Relaxed crystal structures

ZrSn2O6 (P42/mnm), relaxed in PBEsol:
{"group": "P4_2/mnm", "cell": {"a": 4.805, "c": 9.667}, "sites": [["Zr", "2a", 0, 0, 0], ["Sn", "4e", 0, 0, 0.3336], ["O", "4f", 0.3073, 0.3073, 0], ["O", "8j", 0.3044, 0.3044, 0.3322]]}

Zr2TiO3 (P-62m), relaxed in r2SCAN:
{"group": "P-62m", "cell": {"a": 5.195, "c": 3.124}, "sites": [["Ti", "1a", 0, 0, 0], ["Zr", "2d", "1/3", "2/3", 0.5], ["O", "3f", 0.3879, 0, 0]]}

Hf2ZrO3 (P-62m), relaxed in r2SCAN:
{"group": "P-62m", "cell": {"a": 5.225, "c": 3.182}, "sites": [["Zr", "1a", 0, 0, 0], ["Hf", "2d", "1/3", "2/3", 0.5], ["O", "3f", 0.4132, 0, 0]]}

Pt2ZrO6 (P42/mnm), relaxed in r2SCAN:
{"group": "P4_2/mnm", "cell": {"a": 4.691, "c": 9.49}, "sites": [["Pt", "4e", 0, 0, 0.331], ["Zr", "2a", 0, 0, 0], ["O", "4f", 0.3152, 0.3152, 0], ["O", "8j", 0.3015, 0.3015, 0.3335]]}

Pt2SnO6 (Pnnm), relaxed in r2SCAN:
{"group": "Pnnm", "cell": {"a": 4.56, "b": 4.635, "c": 9.543}, "sites": [["Sn", "2a", 0, 0, 0], ["Pt", "4e", 0, 0, 0.3322], ["O", "4g", 0.2841, 0.3438, 0], ["O", "8h", 0.2774, 0.3353, 0.3323]]}

HfZr2GeO8 (I-42m), relaxed in r2SCAN:
{"group": "I-42m", "cell": {"a": 5.006, "c": 10.464}, "sites": [["Ge", "2a", 0, 0, 0], ["Hf", "2b", 0, 0, 0.5], ["Zr", "4d", 0, 0.5, 0.25], ["O", "8i", 0.2143, 0.2143, 0.0882], ["O", "8i", 0.1953, 0.1953, 0.3407]]}
